Relaxed crystal structures

PbZrF6 (P2/c), relaxed in r2SCAN+rVV10:
{"group": "P2/c", "cell": {"a": 6.613, "b": 5.05, "c": 7.443, "beta": 120.66}, "sites": [["Zr", "2e", 0, 0.0149, 0.25], ["Pb", "2f", 0.5, 0.4601, 0.25], ["F", "4g", 0.1122, 0.1947, 0.0344], ["F", "4g", 0.2375, 0.3082, 0.4132], ["F", "4g", 0.2995, 0.1834, 0.8137]]}

Pb2SnF6 (Aem2), relaxed in r2SCAN+rVV10:
{"group": "Aem2", "cell": {"a": 16.713, "b": 5.932, "c": 5.968}, "sites": [["Pb", "4c", 0.0873, 0.25, 0], ["Pb", "4c", 0.2591, 0.25, 0.463], ["Sn", "4c", 0.4206, 0.25, 0.0367], ["F", "4a", 0, 0, 0.2517], ["F", "4c", 0.2937, 0.25, 0.0548], ["F", "8d", 0.1731, 0.0041, 0.2615], ["F", "8d", 0.3786, 0.001, 0.2968]]}

Pb2SnF6 (P-1), relaxed in r2SCAN+rVV10:
{"group": "P-1", "cell": {"a": 8.409, "b": 4.211, "c": 8.46, "alpha": 92.84, "beta": 103.64, "gamma": 89.61}, "sites": [["Sn", "2i", 0.2575, 0.221, 0.0303], ["Pb", "2i", 0.1003, 0.6894, 0.3304], ["Pb", "2i", 0.5669, 0.7109, 0.3272], ["F", "2i", 0.2817, 0.7517, 0.1226], ["F", "2i", 0.0284, 0.2523, 0.1273], ["F", "2i", 0.5271, 0.2395, 0.1256], ["F", "2i", 0.316, 0.2792, 0.2933], ["F", "2i", 0.1322, 0.2896, 0.5287], ["F", "2i", 0.6269, 0.2386, 0.4901]]}

Pb2SnF6 (Aem2), relaxed in r2SCAN:
{"group": "Aem2", "cell": {"a": 17.09, "b": 5.967, "c": 6.025}, "sites": [["Pb", "4c", 0.0856, 0.25, 0], ["Pb", "4c", 0.2551, 0.25, 0.4574], ["Sn", "4c", 0.4153, 0.25, 0.0449], ["F", "4a", 0, 0, 0.2511], ["F", "4c", 0.291, 0.25, 0.0633], ["F", "8d", 0.1698, 0.0062, 0.2642], ["F", "8d", 0.3749, 0.0043, 0.3088]]}

TlSnF3 (P4/nmm), relaxed in r2SCAN+rVV10:
{"group": "P4/nmm", "origin": 2, "cell": {"a": 4.339, "c": 9.909}, "sites": [["Tl", "2c", 0.25, 0.25, 0.1313], ["Sn", "2c", 0.25, 0.25, 0.6308], ["F", "2c", 0.25, 0.25, 0.8419], ["F", "4f", 0.75, 0.25, 0.3065]]}

Pb2SnF6 (P21/m), relaxed in r2SCAN+rVV10:
{"group": "P2_1/m", "cell": {"a": 5.677, "b": 4.195, "c": 13.364, "beta": 112.36}, "sites": [["Pb", "2e", 0.8257, 0.25, 0.0865], ["Pb", "2e", 0.4868, 0.75, 0.2594], ["Sn", "2e", 0.1676, 0.25, 0.41], ["F", "2e", 0.1103, 0.75, 0.1011], ["F", "2e", 0.5863, 0.75, 0.0912], ["F", "2e", 0.2116, 0.25, 0.2495], ["F", "2e", 0.7145, 0.25, 0.2426], ["F", "2e", 0.1324, 0.75, 0.3418], ["F", "2e", 0.5536, 0.25, 0.4372]]}

Pb2SnF6 (Pcc2), relaxed in r2SCAN+rVV10:
{"group": "Pcc2", "cell": {"a": 5.885, "b": 17.343, "c": 5.82}, "sites": [["Pb", "4e", 0.2422, 0.2542, 0], ["Pb", "4e", 0.2513, 0.0857, 0.4818], ["Sn", "4e", 0.2596, 0.4133, 0.4393], ["F", "2a", 0, 0, 0.231], ["F", "2c", 0.5, 0, 0.2292], ["F", "4e", -0.0031, 0.1679, 0.2272], ["F", "4e", 0.0867, 0.3971, 0.1045], ["F", "4e", 0.1823, 0.2949, 0.4291], ["F", "4e", 0.4666, 0.3551, 0.7283], ["F", "4e", 0.4977, 0.173, 0.23]]}

Pb2SnF6 (Pmc21), relaxed in r2SCAN+rVV10:
{"group": "Pmc2_1", "cell": {"a": 3.849, "b": 23.502, "c": 6.301}, "sites": [["Sn", "2a", 0, 0.0567, 0.7636], ["Sn", "2b", 0.5, 0.1219, 0.253], ["Pb", "2b", 0.5, 0.2207, 0.7346], ["Pb", "2a", 0, 0.2909, 0.2456], ["Pb", "2a", 0, 0.3831, 0.7478], ["Pb", "2b", 0.5, 0.4542, 0.2383], ["F", "2a", 0, 0.0774, 0.3439], ["F", "2b", 0.5, 0.0978, 0.6223], ["F", "2b", 0.5, 0.2381, 0.1264], ["F", "2a", 0, 0.2749, 0.85], ["F", "2a", 0, 0.3984, 0.3527], ["F", "2b", 0.5, 0.4387, 0.634], ["F", "2b", 0.5, 0.0514, 0.0273], ["F", "2a", 0, 0.1356, 0.9114], ["F", "2a", 0, 0.2071, 0.4694], ["F", "2b", 0.5, 0.3064, 0.5344], ["F", "2b", 0.5, 0.3676, 0.025], ["F", "2a", 0, 0.47, 0.96]]}
